Relaxed structures from a DFT study of these cases:
- rutile TiO2 with 1 B for Ti and 1 F for O in 8 formula units; lowest arrangement found, stress-free
- anatase TiO2 with 1 B for Ti and 1 F for O in 8 formula units; lowest arrangement found, stress-free
- α-PbO2-type TiO2 with 1 B for Ti and 1 F for O in 8 formula units; lowest arrangement found, stress-free

They can include metastable forms, forms that only their symmetry keeps from distorting, and reference structures, such as a clean host or a free molecule. Many lattices were held, and may come from another functional. Learned potentials proposed many of the starting structures, and made any amorphous part.

A crystal, started in the rutile structure (1 B, 1 F, 15 O and 7 Ti atoms), loosely relaxed in PBEsol with the lattice free:
24
Lattice="4.7622 4.6637 0.004 4.6356 -4.5373 0.0146 -4.7108 -0.0563 -5.8166" pbc="T T T"
F -1.445 -1.385 -5.795
O 1.549 1.451 -5.799
O 3.34 -1.251 -5.678
Ti 2.37 -2.224 -4.565
O 0.979 -0.853 -4.354
O -0.847 0.93 -4.406
O 1.043 3.752 -4.389
O 3.808 1.003 -4.333
Ti 2.363 2.366 -4.145
O 3.376 3.33 -3.045
O 1.452 -3.21 -2.938
O 3.247 -1.34 -2.926
Ti -0.064 -0.122 -2.928
Ti 4.582 0.074 -2.898
O 1.401 1.551 -2.688
Ti 2.295 -2.348 -1.622
O 3.766 -3.622 -1.452
O 0.913 -0.919 -1.467
O 5.572 -1.008 -1.428
O 3.99 0.931 -1.444
B 1.257 2.193 -1.447
O 1.412 1.531 -0.228
Ti 4.894 0.28 0.002
Ti 4.754 4.583 -0.012

A crystal, started in the rutile structure (1 B, 1 F, 15 O and 7 Ti atoms), loosely relaxed in PBEsol with the lattice free:
24
Lattice="4.7719 4.659 0.0055 4.646 -4.5331 0.0149 -4.7221 -0.0568 -5.8133" pbc="T T T"
Ti -0.099 -4.514 -5.798
F -1.586 -1.398 -5.788
O 1.417 1.398 -5.796
O 1.244 -3.301 -5.704
Ti 2.191 -2.357 -4.549
O 0.804 -0.957 -4.39
O -1.046 0.806 -4.361
O 3.662 0.914 -4.371
O 0.861 3.645 -4.333
Ti 2.236 2.228 -4.136
O 1.288 1.281 -3.036
O 1.333 -3.223 -2.93
O 3.115 -1.37 -2.926
Ti 4.532 -0.132 -2.891
Ti -0.095 0.029 -2.913
O 3.288 3.109 -2.676
Ti 2.149 -2.343 -1.599
O 0.812 -0.946 -1.459
O 3.776 1.12 -1.454
O 3.675 -3.632 -1.446
O 5.34 -0.835 -1.434
B 3.441 2.457 -1.444
O 3.307 3.101 -0.212
Ti 4.832 0.126 0.002

A crystal, started in the rutile structure (Ti7BO15F), loosely relaxed in PBEsol with the lattice free:
{"group": "Cm", "cell": {"a": 9.193, "b": 11.626, "c": 6.544, "beta": 134.32}, "sites": [["B", "2a", 0.0043, 0, 0.7299], ["F", "2a", 0.3647, 0.5, 0.1578], ["O", "2a", 0.3722, 0, 0.1879], ["O", "2a", 0.3746, 0, 0.7977], ["O", "2a", 0.394, 0.5, 0.8034], ["O", "4b", 0.0601, 0.1063, 0.7017], ["O", "4b", 0.0673, 0.375, 0.6802], ["O", "4b", 0.1607, 0.3644, 0.2792], ["O", "4b", 0.1782, 0.1272, 0.2971], ["O", "4b", 0.3603, 0.248, 0.781], ["O", "4b", 0.367, 0.2542, 0.1794], ["Ti", "2a", 0.3492, 0, 0.472], ["Ti", "4b", 0.3445, 0.3673, 0.9519], ["Ti", "4b", 0.3597, 0.2606, 0.4704], ["Ti", "4b", 0.3863, 0.1225, 0.0051]]}

A crystal, started in the rutile structure (1 B, 1 F, 15 O and 7 Ti atoms), relaxed in PBEsol with the lattice free:
24
Lattice="4.6025 4.6977 -0.001 4.5598 -4.6548 -0.0063 -4.5763 -0.0246 -5.8135" pbc="T T T"
O 1.496 -3.26 -5.616
Ti 2.244 2.432 -4.506
B 2.159 -3.391 -4.384
O 0.867 -0.691 -4.366
O -1.068 0.934 -4.378
O 3.65 0.96 -4.387
O 0.898 3.811 -4.384
O 1.5 -3.267 -3.152
Ti 0.05 0.005 -2.932
Ti 4.483 0.015 -2.934
O 1.384 1.52 -2.877
O 3.206 3.312 -2.906
O 3.246 -1.291 -2.778
Ti 2.279 -2.251 -1.637
Ti 2.343 2.389 -1.562
O 0.888 -0.854 -1.476
O 3.734 1.051 -1.485
O 3.69 -3.638 -1.436
O 5.513 -0.823 -1.444
F 3.275 3.406 -0.122
Ti 4.554 -4.482 -0.022
O 3.179 -1.363 -0.029
Ti 4.648 0.028 -0.029
O 5.95 1.536 -0.034

A crystal, started in the rutile structure (1 B, 1 F, 15 O and 7 Ti atoms), relaxed in r2SCAN+rVV10 with the lattice free:
24
Lattice="4.5964 4.6843 -0.0003 4.5525 -4.6402 -0.0056 -4.5705 -0.0252 -5.8262" pbc="T T T"
O 1.497 -3.247 -5.623
Ti 2.241 2.416 -4.51
B 2.162 -3.363 -4.391
O 0.862 -0.699 -4.374
O -1.062 0.948 -4.388
O 3.646 0.962 -4.398
O 0.89 3.792 -4.397
O 1.498 -3.257 -3.166
Ti 0.045 -0.002 -2.938
Ti 4.478 0.012 -2.937
O 1.382 1.513 -2.883
O 3.195 3.307 -2.913
O 3.235 -1.285 -2.8
Ti 2.285 -2.243 -1.639
Ti 2.335 2.379 -1.557
O 0.886 -0.854 -1.479
O 3.728 1.051 -1.489
O 3.686 -3.628 -1.439
O 5.504 -0.822 -1.445
F 3.264 3.396 -0.114
Ti 4.551 -4.474 -0.017
O 3.17 -1.354 -0.031
Ti 4.643 0.031 -0.022
O 5.943 1.529 -0.038

A crystal, started in the rutile structure (1 B, 1 F, 15 O and 7 Ti atoms), relaxed in LDA with the lattice free:
24
Lattice="4.5547 4.6433 0.0022 4.5186 -4.607 -0.006 -4.534 -0.0232 -5.7699" pbc="T T T"
O 1.485 -3.216 -5.582
Ti 2.23 2.402 -4.457
B 2.141 -3.344 -4.353
O 3.611 0.955 -4.353
O 0.891 3.772 -4.352
O 0.867 -0.699 -4.331
O -1.054 0.928 -4.347
O 1.483 -3.231 -3.131
Ti 0.041 -0.005 -2.911
Ti 4.44 0.018 -2.907
O 1.363 1.497 -2.858
O 3.17 3.275 -2.882
O 3.213 -1.281 -2.767
Ti 2.256 -2.233 -1.617
O 0.878 -0.85 -1.456
O 3.696 1.042 -1.469
Ti 2.298 2.352 -1.533
O 3.653 -3.604 -1.429
O 5.465 -0.82 -1.438
F 3.235 3.363 -0.111
Ti 4.511 -4.449 -0.022
O 3.154 -1.345 -0.034
Ti 4.607 0.028 -0.022
O 5.893 1.513 -0.033

A crystal, started in the columbite structure (1 B, 1 F, 15 O and 7 Ti atoms), loosely relaxed in PBEsol with the lattice free:
24
Lattice="0.0079 -0.0074 4.8556 4.5752 5.4593 -0.0009 -4.6282 5.5034 -0.0157" pbc="T T T"
O -1.189 4.747 0.301
O -1.44 7.715 0.3
O -1.25 2.09 0.366
O 3.523 4.851 0.394
Ti 0.008 0.954 1.229
Ti 2.366 3.583 1.17
Ti -2.347 3.71 1.19
B 1.069 6.215 1.244
O 1.278 7.399 1.934
O 1.184 2.149 2.011
O -3.597 4.85 2.016
O 1.023 5.03 1.974
O -1.295 3.416 2.804
O 3.525 6.132 2.835
O -1.317 8.914 2.784
F -1.161 6.163 2.933
Ti -0.099 4.586 3.692
Ti 2.322 7.271 3.662
Ti -2.424 7.395 3.689
Ti -0.041 9.992 3.651
O 1.152 3.444 4.399
O -3.604 6.15 4.445
O 1.184 8.828 4.402
O 1.071 6.155 4.698

A crystal, started in the columbite structure (1 B, 1 F, 15 O and 7 Ti atoms), loosely relaxed in PBEsol with the lattice free:
24
Lattice="-0.0175 0.0216 4.8532 4.5587 5.4388 0.0079 -4.7091 5.5632 0.0404" pbc="T T T"
O -1.336 2.069 0.423
O -1.204 4.902 0.448
O 3.578 4.566 0.528
O -1.353 7.756 0.559
Ti -0.095 0.916 1.234
Ti -0.01 6.343 1.229
Ti -2.388 3.723 1.26
B -1.328 8.95 1.272
O 1.086 1.93 2.124
O -3.637 4.855 2.115
O 1.134 7.588 2.07
O 0.737 4.987 2.179
O -1.353 8.917 2.671
O -1.369 3.399 2.862
O 3.423 6.04 2.89
F -1.294 6.259 2.952
Ti 2.244 7.238 3.622
Ti -0.062 4.524 3.718
Ti -2.679 7.564 3.715
Ti -0.063 10.035 3.702
O 1.119 3.364 4.396
O -3.752 6.193 4.524
O 0.911 6.16 4.518
O 1.111 8.882 4.5

A crystal, started in the columbite structure (1 B, 1 F, 15 O and 7 Ti atoms), loosely relaxed in PBEsol with the lattice free:
24
Lattice="-0.0299 0.0171 4.8791 4.5823 5.4681 -0.0085 -4.6192 5.4986 0.0468" pbc="T T T"
O -1.045 4.803 0.201
O 3.644 4.829 0.393
O -1.154 2.136 0.461
O -1.097 7.466 0.48
Ti 0.168 0.977 1.208
Ti -2.348 3.718 1.219
Ti 2.332 3.686 1.245
Ti 0.121 6.349 1.405
O 1.171 4.897 1.833
O 1.361 2.069 2.075
O -3.501 4.859 2.09
O 1.343 7.605 2.091
O 3.626 6.19 2.854
O -1.161 8.864 2.907
O -1.251 3.587 2.987
O -0.986 5.951 2.955
B -1.047 4.77 3.7
Ti 2.514 7.377 3.684
Ti -0.035 10.063 3.747
Ti -2.297 7.482 3.863
O -3.515 6.147 4.548
F 1.193 6.305 4.528
O 1.259 8.901 4.538
O 1.417 3.316 4.552

A crystal, started in the columbite structure (1 B, 1 F, 15 O and 7 Ti atoms), relaxed in PBEsol with the lattice free:
24
Lattice="0.0137 0.0068 4.8601 4.6169 5.5167 0.0202 -4.5598 5.4694 -0.0051" pbc="T T T"
O -1.214 2.076 0.398
O -1.019 4.805 0.396
F 3.689 4.962 0.374
O -1.088 7.449 0.396
Ti 0.108 0.975 1.139
Ti -2.293 3.65 1.168
Ti 0.115 6.421 1.219
B 1.234 3.512 1.252
O 1.248 2.305 1.975
O 1.047 4.676 1.963
O -3.471 4.872 1.988
O 1.337 7.58 2.048
O -1.212 3.403 2.836
O 3.64 6.18 2.826
O -0.943 6.132 2.853
O -1.108 8.88 3.039
Ti 0.082 10.068 3.564
Ti -0.04 4.553 3.668
Ti 2.375 7.27 3.654
Ti -2.047 7.42 3.732
O 1.156 6.116 4.442
O -3.433 6.22 4.451
O 1.345 8.916 4.475
O 1.244 3.457 4.726

A crystal, started in the columbite structure (1 B, 1 F, 15 O and 7 Ti atoms), loosely relaxed in r2SCAN+rVV10 with the lattice free:
24
Lattice="0.0131 0.0049 4.8597 4.6045 5.5091 0.0176 -4.557 5.4698 -0.0066" pbc="T T T"
O -1.209 2.079 0.395
O -1.021 4.809 0.394
F 3.666 4.95 0.372
O -1.089 7.464 0.395
Ti 0.102 0.973 1.141
Ti -2.293 3.655 1.168
Ti 0.101 6.422 1.215
B 1.241 3.512 1.255
O 1.24 2.306 1.975
O 1.055 4.672 1.964
O -3.468 4.875 1.99
O 1.325 7.578 2.046
O -1.207 3.396 2.833
O -0.953 6.123 2.848
O 3.622 6.163 2.82
O -1.115 8.868 3.015
Ti 2.366 7.26 3.649
Ti 0.068 10.05 3.561
Ti -0.034 4.547 3.666
Ti -2.053 7.415 3.731
O 1.149 6.106 4.44
O -3.434 6.211 4.452
O 1.329 8.903 4.474
O 1.245 3.451 4.731

A crystal, started in the columbite structure (1 B, 1 F, 15 O and 7 Ti atoms), loosely relaxed in LDA with the lattice free:
24
Lattice="0.0128 0.0034 4.8215 4.5626 5.4572 0.0156 -4.5183 5.4206 -0.0081" pbc="T T T"
O -1.202 2.059 0.395
O -1.007 4.762 0.394
F 3.629 4.902 0.369
O -1.093 7.389 0.387
Ti 0.096 0.953 1.139
B 1.238 3.475 1.243
Ti -2.267 3.612 1.165
Ti 0.09 6.358 1.205
O 1.044 4.633 1.945
O 1.237 2.277 1.963
O -3.44 4.829 1.968
O 1.313 7.508 2.025
O -1.198 3.367 2.811
O -0.943 6.067 2.827
O 3.593 6.112 2.796
O -1.115 8.792 2.994
Ti 0.071 9.968 3.534
Ti -0.023 4.514 3.638
Ti 2.339 7.206 3.62
Ti -2.051 7.347 3.687
O 1.132 6.047 4.4
O -3.411 6.147 4.407
O 1.319 8.819 4.429
O 1.236 3.414 4.686
